Relaxed surfaces of SrZrSiO5 (C2/c)

Miller indices refer to the conventional cell with roughly a = 6.8 Å, b = 9.2 Å, c = 7.4 Å, beta = 113.2°. A slab's termination, or an adsorbate's site, needn't be the most stable one. Unless it was free, the lattice is the bulk crystal's, which may come from another functional.

A (100) slab (40 O, 8 Si, 8 Sr and 8 Zr atoms), relaxed in r2SCAN+rVV10:
64
Lattice="7.4119 0 0 0 9.175 0 0 0 27.0795" pbc="T T F"
O 4.613 3.796 7.893
O 0.907 5.379 7.893
O 6.814 2.081 8.312
O 3.108 7.094 8.312
O 1.949 0.655 8.354
O 5.654 8.52 8.354
Sr 2.122 3.235 8.498
Sr 5.828 5.94 8.498
Zr 0.023 0.234 8.907
Si 5.473 2.868 8.877
Si 1.767 6.307 8.877
Zr 3.729 8.941 8.907
O 4.439 1.722 9.497
O 0.733 7.453 9.497
O 6.09 3.906 10.013
O 2.384 5.269 10.013
O 7.301 0.699 10.845
O 3.595 8.476 10.845
O 1.715 2.639 11.238
O 5.42 6.537 11.238
Zr 2.303 4.582 11.933
Zr 6.009 4.593 11.933
Sr 4.1 1.498 12.033
Si 0.555 1.731 11.965
Si 4.261 7.444 11.965
Sr 0.394 7.677 12.033
O 4.167 3.864 12.151
O 0.461 5.311 12.151
O 6.75 2.646 12.556
O 3.044 6.529 12.556
O 1.264 0.735 13.047
O 4.97 8.44 13.047
O 2.103 3.853 14.032
O 5.809 5.323 14.032
O 4.029 1.942 14.524
O 0.323 7.233 14.524
O 6.612 0.724 14.929
O 2.906 8.452 14.929
Sr 6.679 3.089 15.047
Sr 2.973 6.086 15.047
Zr 1.064 0.006 15.146
Si 2.813 2.857 15.115
Si 6.519 6.318 15.115
Zr 4.77 9.169 15.146
O 1.653 1.949 15.842
O 5.359 7.226 15.842
O 3.479 3.889 16.235
O 7.184 5.286 16.235
O 4.689 0.682 17.066
O 0.983 8.493 17.066
O 6.34 2.865 17.583
O 2.634 6.31 17.583
Si 5.306 1.719 18.203
Zr 3.344 4.354 18.172
Zr 7.05 4.821 18.172
Si 1.6 7.456 18.203
Sr 1.245 1.353 18.582
Sr 4.951 7.822 18.582
O 1.419 3.932 18.725
O 5.125 5.243 18.725
O 3.965 2.506 18.767
O 0.259 6.669 18.767
O 6.166 0.792 19.186
O 2.46 8.383 19.186

A (11-1) slab (30 O, 6 Si, 6 Sr and 6 Zr atoms), relaxed in r2SCAN+rVV10 with the first 22 atoms held:
48
Lattice="5.723 0 0 2.345 7.5028 0 0 0 30.7659" pbc="T T F"
Zr 4.091 2.299 12.254
Sr 6.91 4.371 12.681
O 5.11 0.816 13.105
O 2.336 1.913 13.448
O 4.694 3.708 13.746
O 2.971 5.832 13.812
O 5.617 6.131 13.99
Si 4.353 5.17 14.412
Zr 7.309 7.2 14.745
Si 2.198 1.726 15.077
O 0.933 0.765 15.499
O 3.58 1.064 15.677
O 1.856 3.188 15.743
O 4.215 4.984 16.041
O 7.163 6.081 16.384
Sr 5.364 2.525 16.809
Zr 2.459 4.597 17.235
Sr 5.278 6.67 17.661
O 3.479 3.114 18.085
O 6.427 4.211 18.429
O 3.063 6.007 18.726
O 4.717 0.628 18.793
Sr 2.969 1.649 8.253
O 6.06 6.99 8.461
O 4.582 3.488 8.86
O 0.691 1.394 9.038
O 1.584 3.824 8.976
Si 6.017 2.893 9.452
Zr 3.212 4.826 9.776
Si 6.117 6.836 10.034
O 4.794 5.964 10.55
O 7.516 6.181 10.627
O 3.527 0.852 10.739
O 5.801 2.844 11.107
O 3.027 3.749 11.309
Sr 1.156 0.363 11.592
O 1.674 0.969 18.938
Si 2.762 7.498 19.31
Zr 3.238 2.104 19.829
Si 6.208 4.09 20.038
O 4.919 3.216 20.49
O 1.918 3.566 20.636
O 5.808 5.598 20.609
O 2.773 7.213 20.927
O 3.343 1.17 21.619
Zr 6.714 6.99 21.789
Sr 3.53 4.928 21.874
O 7.389 5.935 23.171

A (110) slab (20 O, 4 Si, 4 Sr and 4 Zr atoms), relaxed in r2SCAN+rVV10:
32
Lattice="5.723 0 0 -1.7462 7.2033 0 0 0 26.8593" pbc="T T F"
O 2.14 1.092 8.091
Sr 1.061 6.253 8.992
O 0.486 3.128 9.121
Si 1.841 2.175 9.212
O 3.03 3.278 9.455
O -0.994 5.645 10.052
Zr 4.746 3.563 10.428
O 1.666 1.185 10.587
O 4.679 1.594 11.071
Zr -1.639 7.2 11.177
O 2.173 6.155 11.3
O 0.631 3.987 11.932
Si 1.979 4.829 12.246
O 3.349 3.93 12.297
Sr 2.931 1.298 12.726
O -1.09 7.141 13.094
O 1.689 5.482 13.765
Sr -0.586 4.122 14.134
Si 0.366 0.591 14.613
O 4.719 1.491 14.562
O 1.714 1.433 14.927
O 4.149 6.469 15.559
Zr 2.238 5.423 15.682
O 3.389 3.826 15.788
O 0.679 4.235 16.272
Zr 3.322 1.857 16.431
O 1.593 6.979 16.807
O 5.038 2.143 17.404
Si 0.504 3.245 17.648
O 1.859 2.292 17.738
Sr -0.462 6.371 17.867
O 0.205 4.329 18.769

A (11-2) slab (40 O, 8 Si, 8 Sr and 8 Zr atoms), relaxed in r2SCAN+rVV10 with the first 30 atoms held:
64
Lattice="5.723 0 0 0.7133 10.9944 0 0 0 29.9153" pbc="T T F"
O 5.847 4.109 12.019
Si 3.83 0.768 12.636
O 3.488 2.374 12.567
Sr 1.187 6.346 12.699
O 2.971 8.161 13.047
O 5.617 8.508 13.07
Zr 4.091 4.306 13.258
Zr 1.586 9.803 13.258
O 2.565 0.103 13.446
O 5.211 0.45 13.47
Sr 1.273 2.265 13.817
O 4.694 6.237 13.95
Si 4.353 7.843 13.881
O 2.336 4.502 14.498
O 5.11 3.369 14.688
O 1.44 9.548 15.227
O 4.215 8.414 15.418
Si 2.198 5.074 16.034
O 1.856 6.679 15.966
Sr 5.278 10.652 16.098
O 0.626 1.472 16.445
O 3.272 1.82 16.469
Zr 4.964 3.114 16.657
Zr 2.459 8.611 16.657
O 0.933 4.408 16.845
O 3.58 4.755 16.869
Sr 5.364 6.57 17.216
Si 2.008 1.154 17.28
O 3.063 10.543 17.348
O 0.704 8.808 17.896
O 1.75 6.597 8.35
O 4.195 0.597 8.548
O 6.164 9.006 9.161
Si 0.732 7.401 9.339
O 4.502 4.007 9.663
O 4.92 6.82 9.679
Sr 2.941 2.128 9.787
O 1.554 4.208 9.763
Zr 3.07 5.646 9.755
Zr 6.207 10.993 9.754
O 0.415 1.98 10.333
Si 5.902 3.623 10.416
O 1.778 7.238 10.631
Sr 3.713 8.849 10.691
O 3.946 0.138 11.149
O 1.791 10.223 11.286
O 3.183 5.288 11.734
O 3.367 7.628 18.181
O 4.759 2.693 18.629
O 1.891 1.784 18.767
Sr 2.838 4.068 19.224
O 4.772 5.679 19.285
Si 0.648 9.293 19.499
O 6.135 10.937 19.582
Sr 3.609 10.789 20.129
Zr 0.344 1.924 20.162
O 1.631 6.096 20.236
Zr 3.48 7.271 20.161
O 4.997 8.709 20.152
O 2.049 8.91 20.252
Si 5.819 5.516 20.577
O 0.387 3.91 20.755
O 1.642 1.325 21.367
O 4.801 6.32 21.565

A (132) slab (60 O, 12 Si, 12 Sr and 12 Zr atoms), relaxed in r2SCAN+rVV10 with the first 36 atoms held:
96
Lattice="10.3767 0 0 4.2456 10.4107 0 0 0 27.251" pbc="T T F"
Si 1.27 1.395 11.548
Sr 4.042 8.417 11.633
Si 7.032 3.319 11.744
Sr 8.505 6.707 11.659
O 5.362 0.205 12.116
O 7.691 1.847 12.059
O 5.417 3.369 12.058
O 7.321 8.915 12.112
Zr 4.182 5.041 12.636
O 10.934 5.637 12.614
Zr 11.494 10.247 12.636
O 7.808 4.445 12.658
O 1.044 1.168 13.159
O 2.948 6.714 13.214
O 11.05 8.236 13.213
O 13.379 9.877 13.155
Si 11.71 6.764 13.527
Sr 4.323 1.666 13.639
Sr 10.237 3.375 13.612
Si 7.095 8.688 13.724
O 7.755 7.216 14.038
O 5.481 8.738 14.037
O 3.139 3.874 14.092
O 5.425 5.575 14.096
Zr 0 0 14.615
O 6.751 0.596 14.593
Zr 7.311 5.205 14.615
O 7.871 9.815 14.637
O 9.197 4.836 15.135
O 11.484 6.537 15.139
O 9.142 1.672 15.193
O 6.868 3.194 15.192
Si 7.527 1.723 15.507
Sr 4.386 7.035 15.618
Sr 10.3 8.745 15.592
Si 2.912 3.647 15.703
O 4.173 9.643 7.4
Sr 3.139 7.597 7.721
O 11.588 8.963 8.297
O 1.474 1.66 8.537
O 9.404 2.902 8.531
O 4.524 5.416 8.658
Zr 5.436 9.996 8.786
O 11.726 4.238 8.853
O 7.313 9.55 8.938
Zr 8.272 4.629 8.977
Sr 7.675 0.949 9.14
Si 10.946 2.836 9.092
O 7.035 6.175 9.251
O 5.286 1.048 9.439
O 4.935 7.929 9.372
Sr 3.939 3.06 9.496
Si 5.417 6.374 9.582
Si 11.281 8.483 9.788
O 12.148 7.073 10.018
O 7.158 3.513 10.104
O 9.575 5.223 10.152
O 9.742 8.368 10.257
Zr 8.494 10.144 10.473
Zr 11.643 5.26 10.633
O 0.514 0.199 10.698
O 10.936 2.778 10.849
O 12.092 9.546 10.754
O 2.869 1.389 11.227
O 2.866 4.386 11.237
O 5.218 6.146 11.203
O 1.317 0.656 16.014
O 11.69 3.653 16.024
O 13.587 9.306 16.048
O 3.623 2.264 16.402
O 6.713 5.906 16.497
O 3.668 4.843 16.553
Zr 7.161 10.192 16.618
Zr 10.31 5.309 16.778
O 9.063 7.084 16.993
O 7.401 1.529 17.147
O 9.23 10.229 17.099
O 6.657 8.379 17.233
Si 7.524 6.969 17.463
Si 13.388 9.078 17.668
Sr 10.62 1.981 17.755
O 9.273 3.994 17.812
O 3.494 7.523 17.879
O 11.77 9.277 18
Sr 6.884 4.092 18.111
Si 3.613 2.206 18.159
Zr 6.287 0.413 18.274
O 11.491 5.902 18.313
O 2.833 0.803 18.398
Zr 2.992 5.456 18.465
O 14.281 10.037 18.593
O 5.156 2.14 18.72
O 2.708 3.382 18.714
O 7.216 6.49 18.954
Sr 5.289 7.855 19.53
O 4.255 5.809 19.851

A (130) slab (40 O, 8 Si, 8 Sr and 8 Zr atoms), relaxed in r2SCAN+rVV10 with the first 26 atoms held:
64
Lattice="7.4119 0 0 -3.3671 10.4903 0 0 0 26.1718" pbc="T T F"
O 2.192 10.172 11.057
O 3.861 2.115 11.437
Si 0.844 6.927 11.574
Zr 0 0 11.711
Zr 3.706 0 11.711
Sr -0.505 3.488 11.692
Sr 4.55 7.003 11.729
Si 3.201 3.563 11.847
O 0.184 8.375 11.984
O 1.853 0.318 12.364
O 4.394 4.536 12.428
O 2.008 3.42 12.971
O 1.503 6.356 12.966
O 6.752 1.414 13.201
O 3.89 8.969 13.206
O 4.366 0.299 13.743
O -0.505 4.516 13.807
O -2.203 6.95 14.188
Si 5.559 1.271 14.324
Sr 0.844 8.322 14.443
Sr 1.853 1.346 14.48
Zr 1.348 4.834 14.461
Zr 5.054 4.834 14.461
Si 4.55 8.397 14.598
O 4.899 2.719 14.735
O 3.201 5.152 15.115
O -2.403 9.849 7.936
O 0.848 5.798 8.004
O 1.147 2.682 8.144
O 5.882 1.541 8.181
O 4.337 5.831 8.711
Sr 2.767 9.747 8.67
Sr 3.303 1.977 8.791
Si -0.264 2.34 8.829
Zr -0.947 5.819 8.884
O -0.92 7.8 8.899
Zr 2.436 5.55 9.108
Si -1.572 9.27 9.145
O -0.948 3.814 9.302
O -0.348 10.249 9.698
O 0.078 1.541 10.285
O -2.687 9.033 10.378
O 2.537 4.101 10.452
O 2.106 6.996 10.488
O -0.336 5.975 10.915
O -1.683 9.35 15.256
O 6.224 0.733 15.72
O 3.287 8.329 15.684
O 0.668 6.292 15.794
O 1.27 3.293 15.887
O 5.741 5.076 16.473
O 2.297 1.02 16.87
Si -0.447 6.055 17.026
Zr 2.957 9.775 17.064
Si 1.612 2.494 17.343
O -1.099 7.525 17.273
Zr -1.072 9.505 17.288
Sr 5.458 2.857 17.38
Sr 2.626 5.577 17.502
O 1.056 9.494 17.461
O 0.201 2.152 18.028
O 2.878 3.293 17.991
O 0.384 5.475 18.236
O -2.867 9.527 18.168

A (112) slab (50 O, 10 Si, 10 Sr and 10 Zr atoms), relaxed in r2SCAN+rVV10 with the first 30 atoms held:
80
Lattice="5.723 0 0 1.5173 14.9538 0 0 0 28.1964" pbc="T T F"
O 1.755 1.209 11.937
Sr 2.79 10.412 12.01
Si 1.893 2.844 12.057
O 5.005 11.504 12.63
O 0.512 3.47 12.694
O 2.451 6.767 12.698
O 6.628 9.161 12.651
O 4.704 0.91 13.047
O 3.158 3.304 13
O 5.097 6.601 13.003
O 2.12 13.521 13.068
Si 3.715 7.227 13.64
Sr 4.336 14.612 13.687
O 3.853 8.862 13.761
Zr 4.85 2.594 14.098
Zr 5.609 10.071 14.098
O 1.641 11.279 14.435
Sr 1.158 5.529 14.509
Si 1.779 12.914 14.556
O 4.996 4.277 15.15
O 3.374 6.621 15.129
O 0.819 1.884 15.197
O 6.12 13.541 15.193
O 3.465 1.718 15.502
O 4.589 10.981 15.546
O 3.044 13.375 15.499
O 6.212 8.638 15.567
Si 2.084 2.344 16.139
Sr 2.704 9.729 16.186
O 2.221 3.979 16.26
O 4.217 1.92 7.832
O 1.522 11.596 7.851
O 3.79 8.66 8.171
O 1.175 2.654 8.341
Sr 5.875 9.698 8.642
Si 5.316 2.508 8.777
O 2.909 6.17 9.131
O 5.173 4.117 9.191
Zr 1.474 4.605 9.223
Sr 2.678 1.026 9.334
Zr 2.443 12.31 9.275
Si 3.356 7.751 9.398
O 2.422 14.192 9.796
O 4.242 11.577 10.117
O 5.168 1.62 10.224
O 2.018 8.451 10.162
O 4.662 7.836 10.468
O 2.345 3.401 10.585
O 6.82 11.551 10.629
O 0.809 5.652 10.735
Si 5.387 12.157 11.183
O 5.466 13.776 11.225
Sr 4.26 4.929 11.297
Zr 5.67 0.114 11.504
Zr 6.454 7.487 11.532
Zr 4.03 5.074 16.693
Zr 4.763 12.654 16.665
Sr 5.44 0.258 16.9
O 5.751 6.366 16.972
Si 5.83 7.985 17.013
O 4.685 14.489 17.461
O 1.632 1.787 17.611
O 4.397 8.59 17.567
O 6.555 12.306 17.728
O 4.532 3.567 17.972
O 3.477 11.69 18.034
O 1.252 8.564 18.08
O 3.073 5.949 18.401
Si 2.138 12.39 18.798
Sr 1.299 4.162 18.863
Zr 3.051 7.831 18.922
Zr 2.503 0.583 18.973
O 4.527 1.071 19.006
O 2.585 13.972 19.066
Si 4.383 2.679 19.419
Sr 5.342 10.444 19.554
O 2.802 2.534 19.855
O 1.704 11.481 20.025
O 3.973 8.546 20.345
O 5.482 3.267 20.364

A (24-1) slab (60 O, 12 Si, 12 Sr and 12 Zr atoms), relaxed in r2SCAN+rVV10 with the first 37 atoms held:
96
Lattice="10.3767 0 0 2.0446 10.8261 0 0 0 27.6537" pbc="T T F"
Sr 9.496 10.65 11.747
O 6.416 7.964 11.796
Zr 8.302 7.339 11.923
Sr 7.108 4.028 12.099
O 10.188 6.715 12.051
O 0.443 1.342 12.222
O 11.924 9.344 12.339
O 4.172 0.061 12.398
O 2.289 5.447 12.735
Si 4.399 1.626 12.842
Si 3.903 5.713 12.908
Zr 5.173 9.083 12.875
O 6.013 1.893 13.015
O 4.129 7.278 13.353
O 8.799 8.821 13.411
O 7.859 5.997 13.528
O 8.491 0.624 13.7
Sr 1.194 3.311 13.651
Zr 0 0 13.827
Sr 11.227 7.515 14.003
O 3.93 10.202 13.954
O 4.563 4.829 14.126
O 3.623 2.005 14.243
O 8.292 3.548 14.301
O 6.408 8.934 14.638
Si 8.518 5.113 14.746
Zr 7.248 1.743 14.779
Si 8.022 9.2 14.811
O 10.132 5.38 14.919
O 0.497 1.482 15.315
O 8.249 10.765 15.256
O 11.978 9.484 15.432
O 2.234 4.111 15.603
Sr 5.313 6.798 15.555
Zr 4.119 3.487 15.731
Sr 2.926 0.176 15.906
O 6.005 2.863 15.858
O 8.805 9.606 7.741
O 7.628 6.562 8.134
Sr 10.53 8.297 8.526
O 8.391 3.988 8.601
Si 8.468 5.58 9.041
O 6.386 9.894 9.124
Si 8.002 9.916 9.068
Zr 7.522 2.327 9.195
O 10.071 5.954 9.238
Sr 5.922 7.555 9.485
O 6.538 0.591 9.562
O 0.618 1.922 9.627
O 2.538 4.686 9.645
O 5.925 3.343 9.707
O 12.019 9.837 9.733
Sr 2.422 0.431 10.097
O 8.6 8.832 10.28
Zr 4.094 3.919 10.359
O 2.021 7.384 10.478
O 7.818 5.776 10.579
Zr 11.378 5.643 10.807
O 8.559 2.154 10.883
Si 2.268 8.949 10.908
Si 10.273 2.291 10.974
O 3.905 9.171 11.12
O 10.497 3.842 11.473
O 3.652 2.472 11.631
O 4.787 5.324 11.563
O 8.734 8.349 16.025
O 7.636 5.506 16.098
O 1.984 7.007 16.174
O 8.541 1.552 16.598
Si 2.225 8.551 16.616
Si 10.15 1.874 16.734
Zr 1.009 5.198 16.799
O 3.846 8.824 16.915
O 4.689 5.008 17.051
O 10.419 3.402 17.227
O 3.721 2.051 17.327
Zr 8.36 6.91 17.352
Sr 9.472 10.454 17.787
O 0.571 0.975 17.878
O 11.737 8.97 17.931
O 6.143 10.26 17.903
O 9.976 6.161 18.004
Sr 6.496 3.428 18.2
O 2.336 5.067 18.32
O 6.874 7.547 18.407
Si 4.344 0.969 18.517
Si 3.953 5.293 18.525
O 5.93 1.223 18.596
Zr 5.045 8.633 18.692
O 4.241 6.83 18.872
Zr 2.164 10.314 19.191
Sr 2.13 2.87 19.296
O 4.505 4.15 19.479
O 3.453 1.143 19.81
O 8.867 0.021 19.851
O 3.844 9.454 19.954
